Relaxed structures: Fm-3m YN(100) on P63mc CdS(11-20)

4 cells of YN(100) on 1 of CdS(11-20), with [01-1] along [0001]; the film is strained by +4.0% and −2.2% in the plane and −0.3% along its normal. The learned potential PET-MAD placed the film on the substrate, for up to three pairs of terminations. DFT then relaxed up to 6 Å on each side of the interface, with the rest of the substrate held and the rest of the film rigid, and the same atoms of each slab alone.

The strained slab of Fm-3m YN(100) alone (40 N and 40 Y atoms), relaxed in r2SCAN+rVV10:
80
Lattice="6.7608 0 0 0 7.1867 0 0 0 35.84" pbc="T T F"
Y 1.445 3.567 7.03
Y 4.826 3.567 7.03
Y 1.445 7.161 7.03
Y 4.825 7.16 7.03
N 3.131 1.773 7.071
N 6.512 1.774 7.072
N 3.132 5.367 7.072
N 6.512 5.367 7.071
Y 3.136 1.771 9.397
Y 6.516 1.772 9.397
N 1.444 3.569 9.378
N 4.824 3.569 9.378
Y 3.135 5.365 9.397
Y 6.516 5.365 9.397
N 1.444 7.162 9.378
N 4.824 7.162 9.378
N 3.135 1.772 11.83
N 6.516 1.772 11.83
Y 1.445 3.569 11.83
Y 4.825 3.569 11.83
N 3.135 5.366 11.83
N 6.516 5.366 11.83
Y 1.445 7.162 11.83
Y 4.825 7.162 11.83
Y 3.135 1.772 14.267
Y 6.516 1.772 14.267
N 1.445 3.569 14.267
N 4.825 3.569 14.267
Y 3.135 5.366 14.267
Y 6.516 5.366 14.267
N 1.445 7.162 14.267
N 4.825 7.162 14.267
N 3.135 1.772 16.703
N 6.516 1.772 16.703
Y 1.445 3.569 16.703
Y 4.825 3.569 16.703
N 3.135 5.366 16.703
N 6.516 5.366 16.703
Y 1.445 7.162 16.703
Y 4.825 7.162 16.703
Y 3.135 1.772 19.14
Y 6.516 1.772 19.14
N 1.445 3.569 19.14
N 4.825 3.569 19.14
Y 3.135 5.366 19.14
Y 6.516 5.366 19.14
N 1.445 7.162 19.14
N 4.825 7.162 19.14
N 3.135 1.772 21.576
N 6.516 1.772 21.576
Y 1.445 3.569 21.576
Y 4.825 3.569 21.576
N 3.135 5.366 21.576
N 6.516 5.366 21.576
Y 1.445 7.162 21.576
Y 4.825 7.162 21.576
Y 3.135 1.772 24.013
Y 6.516 1.772 24.013
N 1.445 3.569 24.013
N 4.825 3.569 24.013
Y 3.135 5.366 24.013
Y 6.516 5.366 24.013
N 1.445 7.162 24.013
N 4.825 7.162 24.013
N 3.129 1.771 26.47
N 6.51 1.771 26.47
Y 1.449 3.569 26.453
Y 4.83 3.569 26.453
N 3.129 5.365 26.47
N 6.51 5.365 26.47
Y 1.449 7.163 26.453
Y 4.83 7.163 26.453
Y 3.135 1.77 28.817
Y 6.516 1.77 28.817
N 1.44 3.565 28.784
N 4.82 3.565 28.784
Y 3.135 5.363 28.817
Y 6.516 5.363 28.817
N 1.44 7.159 28.784
N 4.82 7.159 28.784
